Relaxed surfaces of Hf7ZrO16 (P-1)

Miller indices refer to the conventional cell with roughly a = 8.5 Å, b = 8.5 Å, c = 9.6 Å, alpha = 110.8°, beta = 107.8°, gamma = 104.9°. A slab's termination, or an adsorbate's site, needn't be the most stable one. Unless it was free, the lattice is the bulk crystal's, which may come from another functional.

A (10-2) slab (42 Hf, 96 O and 6 Zr atoms), relaxed in r2SCAN+rVV10 with the first 52 atoms held:
144
Lattice="8.4846 0 0 0.8358 14.7646 0 0 0 27.5071" pbc="T T F"
O 7.562 6.868 11.231
O 7.978 14.252 11.232
O 3.861 2.799 11.94
O 7.077 4.438 11.895
O 4.296 10.173 11.936
O 7.488 11.809 11.888
Hf 5.906 6.202 12.234
Hf 6.322 13.579 12.227
O 3.701 6.598 12.324
O 4.126 13.988 12.315
Zr 5.956 2.799 12.407
Hf 6.378 10.175 12.41
O 7.88 1.838 12.591
O 8.285 9.221 12.592
O 1.035 5.544 12.728
O 1.44 12.927 12.729
Hf 2.942 4.59 12.91
Zr 3.365 11.966 12.913
O 5.195 0.777 13.005
O 5.619 8.166 12.996
Hf 2.998 1.185 13.093
Hf 3.414 8.563 13.086
O 1.833 2.955 13.432
O 5.025 4.592 13.384
O 2.244 10.326 13.425
O 5.46 11.966 13.38
O 1.342 0.513 14.088
O 7.049 6.272 14.133
O 1.759 7.897 14.089
O 7.469 13.654 14.134
Hf 0.176 2.283 14.424
Hf 0.587 9.662 14.425
O 6.463 2.683 14.525
O 6.878 10.068 14.516
Hf 0.647 6.263 14.605
Hf 1.064 13.646 14.606
O 2.559 5.31 14.785
O 2.972 12.693 14.795
O 3.79 1.63 14.922
O 4.213 9.012 14.913
Hf 5.702 0.677 15.102
Hf 6.121 8.059 15.102
O 8.37 4.257 15.183
O 8.792 11.637 15.191
Hf 6.174 4.657 15.284
Hf 6.598 12.042 15.283
O 7.785 0.668 15.574
O 5.007 6.427 15.62
O 8.2 8.051 15.574
O 5.426 13.808 15.619
O 4.516 3.985 16.275
O 4.941 11.378 16.282
O 0.319 5.058 6.97
O 0.747 12.468 6.954
O 6.394 3.245 7.586
O 6.799 10.647 7.591
O 6.3 7.014 7.887
O 6.709 14.381 7.9
O 1.801 2.682 8.111
Hf 8.428 3.394 8.098
Hf 8.257 6.563 8.063
O 2.233 10.057 8.107
Zr 8.869 10.781 8.066
Hf 8.674 13.957 8.063
O 3.596 5.897 8.321
O 4.032 13.275 8.321
O 7.818 1.273 8.544
Zr 5.344 5.057 8.508
Hf 5.779 12.436 8.533
O 8.23 8.65 8.555
Hf 5.611 1.662 8.707
Hf 6.036 9.052 8.712
O 4.416 3.34 9.086
O 4.84 10.733 9.099
O 7.538 5.036 9.166
O 7.956 12.426 9.161
O 3.824 0.955 9.499
O 4.245 8.339 9.499
O 1.089 6.68 9.686
O 1.506 14.06 9.683
Hf 2.663 2.716 9.888
Hf 3.09 10.101 9.897
Hf 3.221 6.671 10.118
Hf 3.638 14.048 10.105
O 0.429 3.141 10.18
O 0.862 10.519 10.18
O 5.113 5.752 10.398
O 5.538 13.123 10.397
O 6.335 1.997 10.516
O 6.75 9.387 10.527
Hf 8.278 1.126 10.723
Hf 8.693 8.513 10.719
O 2.424 4.681 10.792
O 2.839 12.063 10.784
Hf 8.745 5.088 10.956
Hf 9.158 12.464 10.954
O 1.85 1.105 11.116
O 2.273 8.484 11.12
O 1.326 2.353 16.397
O 1.728 9.746 16.398
Hf 3.338 5.769 16.554
Hf 3.757 13.158 16.56
O 1.177 6.184 16.716
O 1.587 13.556 16.724
Hf 3.385 2.342 16.79
Zr 3.798 9.732 16.786
O 5.325 1.465 16.99
O 5.757 8.847 16.989
O 6.948 5.125 17.117
O 7.378 12.495 17.118
O 2.747 0.329 17.339
O 3.16 7.705 17.345
Zr 0.372 4.185 17.422
Hf 0.788 11.572 17.412
Hf 0.504 0.746 17.627
Hf 0.924 8.134 17.631
O 2.523 4.176 17.83
O 2.922 11.567 17.837
O 7.823 2.503 18.017
O 8.249 9.897 18.019
O 4.546 5.816 18.348
O 4.962 13.199 18.349
O 7.235 0.117 18.425
O 7.66 7.503 18.433
Hf 6.041 1.797 18.804
Hf 6.465 9.186 18.803
O 3.846 2.194 18.974
Hf 6.702 5.805 18.98
O 4.269 9.578 18.983
Hf 7.132 13.178 18.984
O 8.454 4.956 19.201
O 8.881 12.339 19.195
Hf 3.227 0.077 19.418
O 1.37 0.79 19.402
Hf 3.644 7.461 19.417
O 1.79 8.179 19.406
Hf 3.823 4.287 19.455
Hf 4.237 11.671 19.457
O 5.784 3.858 19.611
O 6.201 11.243 19.613
O 5.267 0.202 19.921
O 5.687 7.584 19.916
O 3.266 5.794 20.538
O 3.687 13.177 20.543

A (1-11) slab (28 Hf, 64 O and 4 Zr atoms), relaxed in r2SCAN+rVV10 with the first 40 atoms held:
96
Lattice="10.1913 0 0 -0.006 10.3791 0 0 0 25.2012" pbc="T T F"
O 1.356 1.779 10.843
O 6.45 1.765 10.845
O 1.358 6.956 10.847
O 6.452 6.956 10.848
Hf 4.708 2.808 11.083
Hf 9.799 2.813 11.085
Hf 4.708 7.997 11.085
Hf 9.799 7.99 11.086
Zr 2.501 0.214 11.511
Hf 7.598 0.214 11.52
Hf 2.502 5.403 11.518
Hf 7.598 5.403 11.517
O 5.856 4.358 11.749
O 0.753 4.365 11.757
O 0.741 9.551 11.758
O 5.847 9.553 11.757
O 4.08 1.344 12.505
O 9.17 1.34 12.499
O 4.062 6.534 12.494
O 9.169 6.529 12.497
O 3.554 3.84 12.696
O 8.656 3.845 12.702
O 3.567 9.029 12.707
O 8.651 9.035 12.704
O 6.882 0.82 13.444
O 1.781 6.011 13.444
O 6.887 6.012 13.443
O 1.779 0.826 13.452
Hf 0.037 4.97 13.681
Zr 5.134 4.97 13.69
Hf 0.03 10.161 13.684
Hf 5.127 10.16 13.683
Hf 2.927 2.377 14.118
Hf 8.027 2.371 14.116
Hf 2.921 7.567 14.116
Hf 8.021 7.574 14.115
O 1.185 3.42 14.356
O 6.279 3.405 14.358
O 1.176 8.608 14.353
O 6.271 8.607 14.355
O 3.151 3.642 7.626
O 8.243 3.616 7.631
O 3.143 8.81 7.63
O 8.246 8.798 7.627
O 5.989 0.946 8.066
O 0.916 0.964 8.061
O 0.879 6.143 8.066
O 5.99 6.141 8.072
Hf 4.37 4.917 8.548
Hf 9.452 4.909 8.544
Hf 4.357 10.097 8.544
Zr 9.463 10.107 8.525
Hf 2.048 2.42 8.83
Hf 7.131 2.398 8.832
Hf 2.034 7.584 8.829
Hf 7.134 7.592 8.839
O 0.47 3.567 9.242
O 5.565 3.558 9.242
O 0.472 8.749 9.245
O 5.565 8.75 9.242
O 3.635 1.296 9.727
O 8.724 1.297 9.745
O 3.628 6.478 9.736
O 8.725 6.477 9.742
O 3.217 3.978 10.169
O 8.31 3.978 10.17
O 3.22 9.157 10.166
O 8.301 9.156 10.176
O 4.417 1.207 15.032
O 9.516 1.206 15.031
O 4.409 6.406 15.035
O 9.519 6.407 15.025
O 3.999 3.889 15.474
O 9.102 3.888 15.456
O 4.001 9.086 15.465
O 9.095 9.087 15.46
O 2.069 1.626 15.96
O 7.165 1.617 15.959
O 2.064 6.813 15.959
O 7.157 6.815 15.956
Hf 0.504 2.787 16.369
Hf 5.586 2.764 16.371
Hf 0.494 7.971 16.363
Hf 5.595 7.979 16.372
Hf 3.265 0.268 16.654
Hf 8.374 0.275 16.657
Hf 3.271 5.466 16.657
Zr 8.357 5.457 16.677
O 1.645 4.239 17.135
O 6.719 4.221 17.141
O 1.639 9.423 17.129
O 6.75 9.421 17.135
O 4.483 1.542 17.575
O 9.583 1.568 17.57
O 4.485 6.753 17.571
O 9.574 6.766 17.575
